Relaxed structures: Immm Rb2PtS2(011) on P63/mmc MoS2(0001)

3 cells of Rb2PtS2(011) on 8 of MoS2(0001), with [3-11] along [5-4-10]; the film is strained by +4.2% and +0.7% in the plane and −1.8% along its normal. The learned potential PET-MAD placed the film on the substrate, for up to three pairs of terminations. DFT then relaxed up to 6 Å on each side of the interface, with the rest of the substrate held and the rest of the film rigid, and the same atoms of each slab alone.

The interface (32 Mo, 12 Pt, 24 Rb and 88 S atoms), relaxed in r2SCAN+rVV10:
156
Lattice="-1.5874 8.2483 0 -7.9369 -2.7494 0 0 0 60.48" pbc="T T F"
S -6.351 -1.832 7.582
S -7.938 0.918 7.582
S -4.763 0.918 7.582
S -1.589 0.918 7.582
S -6.351 3.667 7.582
S -3.176 3.667 7.582
S -4.763 6.417 7.582
S -1.589 6.417 7.582
Mo -7.939 -0.916 9.137
Mo -4.764 -0.916 9.137
Mo -6.352 1.833 9.137
Mo -3.177 1.833 9.137
Mo -7.939 4.583 9.137
Mo -4.764 4.583 9.137
Mo -1.59 4.583 9.137
Mo -3.177 7.332 9.137
S -6.352 -1.831 10.693
S -7.939 0.918 10.693
S -4.764 0.918 10.693
S -1.589 0.918 10.693
S -6.352 3.668 10.693
S -3.177 3.668 10.693
S -4.764 6.417 10.693
S -1.589 6.417 10.693
S -7.937 -0.916 13.743
S -4.762 -0.916 13.743
S -6.349 1.833 13.743
S -3.175 1.833 13.743
S -7.937 4.582 13.743
S -4.762 4.582 13.743
S -1.587 4.582 13.743
S -3.175 7.332 13.743
Mo -6.349 -1.833 15.299
Mo -7.937 0.916 15.299
Mo -4.762 0.916 15.299
Mo -1.587 0.917 15.299
Mo -6.349 3.666 15.299
Mo -3.175 3.666 15.299
Mo -4.762 6.415 15.299
Mo -1.587 6.415 15.299
S -7.937 -0.916 16.854
S -4.762 -0.916 16.854
S -6.349 1.833 16.854
S -3.175 1.833 16.854
S -7.937 4.582 16.854
S -4.762 4.582 16.854
S -1.587 4.582 16.854
S -3.175 7.332 16.854
S -6.349 -1.833 19.944
S -7.937 0.916 19.944
S -4.762 0.916 19.944
S -1.587 0.917 19.944
S -6.349 3.666 19.944
S -3.175 3.666 19.944
S -4.762 6.415 19.944
S -1.587 6.415 19.944
Mo -7.937 -0.916 21.5
Mo -4.762 -0.916 21.5
Mo -6.349 1.833 21.5
Mo -3.175 1.833 21.5
Mo -7.937 4.582 21.5
Mo -4.762 4.582 21.5
Mo -1.587 4.582 21.5
Mo -3.175 7.332 21.5
S -6.349 -1.833 23.055
S -7.937 0.916 23.055
S -4.762 0.916 23.055
S -1.587 0.917 23.055
S -6.349 3.666 23.055
S -3.175 3.666 23.055
S -4.762 6.415 23.055
S -1.587 6.415 23.055
S -7.935 -0.921 26.138
S -4.76 -0.917 26.128
S -6.347 1.823 26.119
S -3.171 1.823 26.131
S -7.94 4.577 26.127
S -4.756 4.584 26.123
S -1.579 4.58 26.127
S -3.169 7.332 26.128
Mo -6.341 -1.84 27.682
Mo -7.929 0.92 27.686
Mo -4.768 0.915 27.685
Mo -1.587 0.906 27.69
Mo -6.349 3.654 27.669
Mo -3.165 3.661 27.673
Mo -4.756 6.424 27.68
Mo -1.591 6.411 27.687
S -7.928 -0.922 29.238
S -4.756 -0.918 29.238
S -6.345 1.836 29.238
S -3.181 1.831 29.238
S -7.929 4.566 29.232
S -4.76 4.581 29.205
S -1.585 4.578 29.239
S -3.172 7.326 29.25
Rb -6.338 -2.08 32.224
Rb -1.585 2.483 32.236
Rb -4.749 4.29 32.421
S -3.33 -0.564 32.85
S -6.527 1.24 32.883
S -1.746 5.859 32.85
Pt -7.635 2.989 34.048
Pt -2.861 7.587 34.035
Pt -4.46 1.149 34.051
S -2.383 1.091 35.21
S -8.725 4.759 35.207
S -5.578 2.881 35.256
Rb -7.304 -0.114 35.803
Rb -2.52 4.493 35.807
Rb -5.707 6.325 35.803
Rb -0.93 -0.057 38.001
Rb -4.105 1.776 38.001
Rb -7.279 3.609 38.001
S -5.823 -1.224 38.537
S -1.061 3.359 38.537
S -4.236 5.192 38.537
Pt -6.951 0.487 39.755
Pt -2.189 5.069 39.755
Pt -5.364 6.902 39.755
S -4.904 0.365 40.968
S -8.079 2.198 40.968
S -3.317 6.78 40.968
Rb -1.866 1.959 41.507
Rb -5.04 3.792 41.507
Rb -8.215 5.625 41.507
Rb -3.439 -0.737 43.732
Rb -6.614 1.096 43.732
Rb -1.851 5.678 43.732
S -0.395 0.846 44.268
S -3.57 2.679 44.268
S -6.745 4.512 44.268
Pt -6.285 -2.026 45.485
Pt -1.523 2.557 45.485
Pt -4.698 4.39 45.485
S -7.413 -0.315 46.698
S -2.651 4.268 46.698
S -5.826 6.1 46.698
Rb -4.375 1.28 47.238
Rb -7.549 3.113 47.238
Rb -2.787 7.695 47.238
Rb -5.953 -1.434 49.418
Rb -1.19 3.148 49.418
Rb -4.365 4.981 49.418
S -2.91 0.154 50.031
S -6.085 1.987 50.031
S -1.322 6.569 50.031
Pt -0.834 0.08 51.214
Pt -4.009 1.913 51.214
Pt -7.184 3.746 51.214
S -1.947 1.815 52.405
S -5.122 3.648 52.405
S -8.297 5.481 52.405
Rb -3.708 -1.24 52.882
Rb -6.883 0.593 52.882
Rb -2.121 5.175 52.882

The strained slab of Immm Rb2PtS2(011) alone (12 Pt, 24 Rb and 24 S atoms), relaxed in r2SCAN+rVV10:
60
Lattice="-1.5874 8.2483 0 -7.9369 -2.7494 0 0 0 33.6" pbc="T T F"
Rb -6.355 -2.132 6.572
Rb -1.595 2.454 6.576
Rb -4.766 4.285 6.576
S -3.359 -0.606 7
S -6.534 1.228 7
S -1.771 5.811 6.999
Pt -4.477 1.124 8.205
Pt -7.652 2.957 8.204
Pt -2.89 7.54 8.204
S -2.41 1.04 9.401
S -5.584 2.873 9.401
S -8.758 4.707 9.4
Rb -7.294 -0.102 10
Rb -2.531 4.485 10.002
Rb -5.708 6.314 10
Rb -0.941 -0.076 12.183
Rb -4.115 1.757 12.183
Rb -7.29 3.59 12.183
S -5.834 -1.242 12.719
S -1.072 3.34 12.719
S -4.247 5.173 12.719
Pt -6.962 0.468 13.936
Pt -2.2 5.051 13.936
Pt -5.374 6.884 13.936
S -4.915 0.346 15.149
S -8.09 2.179 15.149
S -3.327 6.761 15.149
Rb -1.876 1.941 15.688
Rb -5.051 3.774 15.688
Rb -8.226 5.607 15.688
Rb -3.449 -0.755 17.913
Rb -6.624 1.078 17.913
Rb -1.862 5.66 17.913
S -0.406 0.827 18.449
S -3.581 2.66 18.449
S -6.755 4.493 18.449
Pt -6.296 -2.044 19.666
Pt -1.534 2.538 19.666
Pt -4.708 4.371 19.666
S -7.424 -0.333 20.879
S -2.662 4.249 20.879
S -5.836 6.082 20.879
Rb -4.385 1.261 21.419
Rb -7.56 3.094 21.419
Rb -2.798 7.677 21.419
Rb -5.963 -1.453 23.599
Rb -1.201 3.129 23.599
Rb -4.376 4.962 23.599
S -2.92 0.135 24.212
S -6.095 1.968 24.212
S -1.333 6.55 24.212
Pt -0.845 0.061 25.395
Pt -4.02 1.894 25.395
Pt -7.194 3.727 25.395
S -1.958 1.797 26.586
S -5.132 3.63 26.586
S -8.307 5.463 26.586
Rb -3.719 -1.259 27.063
Rb -6.894 0.574 27.063
Rb -2.131 5.157 27.063
